Relaxed structures: P63mc BeO(11-20) on Fm-3m RbCl(110)

3 cells of BeO(11-20) on 2 of RbCl(110), with [1-100] along [1-10]; the film is strained by +0.1% and −0.5% in the plane and +0.3% along its normal. The learned potential PET-MAD placed the film on the substrate, for up to three pairs of terminations. DFT then relaxed up to 6 Å on each side of the interface, with the rest of the substrate held and the rest of the film rigid, and the same atoms of each slab alone.

The strained slab of P63mc BeO(11-20) alone (72 Be and 72 O atoms), relaxed in r2SCAN+rVV10:
144
Lattice="4.634 0 0 0 13.1069 0 0 0 28" pbc="T T F"
O 3.055 1.363 6.624
O 1.552 3.547 6.624
O 3.055 5.732 6.624
O 1.552 7.917 6.624
O 3.054 10.101 6.624
O 1.552 12.285 6.624
Be 1.695 0.68 6.799
Be 2.912 2.865 6.799
Be 1.695 5.05 6.799
Be 2.912 7.234 6.799
Be 1.695 9.419 6.799
Be 2.912 11.603 6.799
Be 3.863 0.796 7.887
O 0.764 1.329 7.924
Be 0.744 2.981 7.888
O 3.842 3.514 7.924
Be 3.863 5.165 7.887
O 0.764 5.698 7.924
Be 0.744 7.35 7.887
O 3.842 7.882 7.924
Be 3.863 9.534 7.887
O 0.764 10.067 7.924
Be 0.744 11.719 7.887
O 3.842 12.251 7.923
Be 1.533 0.791 9.301
O 3.083 1.326 9.287
Be 3.073 2.976 9.301
O 1.524 3.511 9.287
Be 1.533 5.161 9.301
O 3.083 5.696 9.287
Be 3.073 7.345 9.301
O 1.524 7.88 9.287
Be 1.533 9.53 9.301
O 3.083 10.064 9.287
Be 3.073 11.714 9.301
O 1.524 12.249 9.287
Be 3.848 0.793 10.628
O 0.76 1.328 10.632
Be 0.759 2.977 10.628
O 3.846 3.513 10.632
Be 3.848 5.162 10.628
O 0.76 5.697 10.632
Be 0.759 7.346 10.628
O 3.846 7.882 10.632
Be 3.848 9.531 10.628
O 0.76 10.066 10.632
Be 0.759 11.715 10.628
O 3.846 12.25 10.632
Be 1.532 0.791 11.975
O 3.078 1.328 11.975
Be 3.076 2.976 11.975
O 1.527 3.512 11.975
Be 1.532 5.16 11.975
O 3.078 5.697 11.975
Be 3.076 7.345 11.975
O 1.527 7.881 11.975
Be 1.532 9.529 11.975
O 3.078 10.066 11.975
Be 3.076 11.714 11.975
O 1.527 12.25 11.975
Be 3.849 0.791 13.323
O 0.761 1.328 13.323
Be 0.759 2.976 13.323
O 3.844 3.512 13.323
Be 3.849 5.16 13.323
O 0.761 5.697 13.323
Be 0.759 7.345 13.323
O 3.844 7.881 13.323
Be 3.849 9.529 13.323
O 0.761 10.066 13.323
Be 0.759 11.714 13.323
O 3.844 12.25 13.323
Be 1.532 0.791 14.671
O 3.078 1.328 14.671
Be 3.076 2.976 14.671
O 1.527 3.512 14.671
Be 1.532 5.16 14.671
O 3.078 5.697 14.671
Be 3.076 7.345 14.671
O 1.527 7.881 14.671
Be 1.532 9.529 14.671
O 3.078 10.066 14.671
Be 3.076 11.714 14.671
O 1.527 12.25 14.671
Be 3.849 0.791 16.019
O 0.761 1.328 16.018
Be 0.759 2.976 16.019
O 3.844 3.512 16.018
Be 3.849 5.16 16.019
O 0.761 5.697 16.018
Be 0.759 7.345 16.019
O 3.844 7.881 16.018
Be 3.849 9.529 16.019
O 0.761 10.066 16.018
Be 0.759 11.714 16.019
O 3.844 12.25 16.018
Be 1.532 0.791 17.366
O 3.078 1.328 17.366
Be 3.076 2.976 17.366
O 1.527 3.512 17.366
Be 1.532 5.16 17.366
O 3.078 5.697 17.366
Be 3.076 7.345 17.366
O 1.527 7.881 17.366
Be 1.532 9.529 17.366
O 3.078 10.066 17.366
Be 3.076 11.714 17.366
O 1.527 12.25 17.366
Be 3.853 0.788 18.689
O 0.766 1.327 18.706
Be 0.754 2.973 18.69
O 3.841 3.511 18.706
Be 3.853 5.157 18.689
O 0.766 5.696 18.706
Be 0.754 7.342 18.69
O 3.841 7.88 18.706
Be 3.853 9.526 18.689
O 0.766 10.065 18.706
Be 0.754 11.711 18.69
O 3.841 12.249 18.706
Be 1.546 0.796 20.096
O 3.08 1.331 20.064
Be 3.06 2.98 20.097
O 1.526 3.516 20.064
Be 1.546 5.165 20.096
O 3.08 5.7 20.064
Be 3.06 7.349 20.097
O 1.526 7.885 20.064
Be 1.546 9.534 20.096
O 3.08 10.069 20.064
Be 3.06 11.718 20.097
O 1.526 12.254 20.064
Be 4.014 0.684 21.183
Be 0.594 2.869 21.185
Be 4.014 5.053 21.183
Be 0.594 7.238 21.185
Be 4.014 9.422 21.183
Be 0.594 11.607 21.185
O 0.74 1.366 21.366
O 3.867 3.55 21.364
O 0.74 5.735 21.366
O 3.867 7.92 21.364
O 0.74 10.104 21.366
O 3.867 12.289 21.364
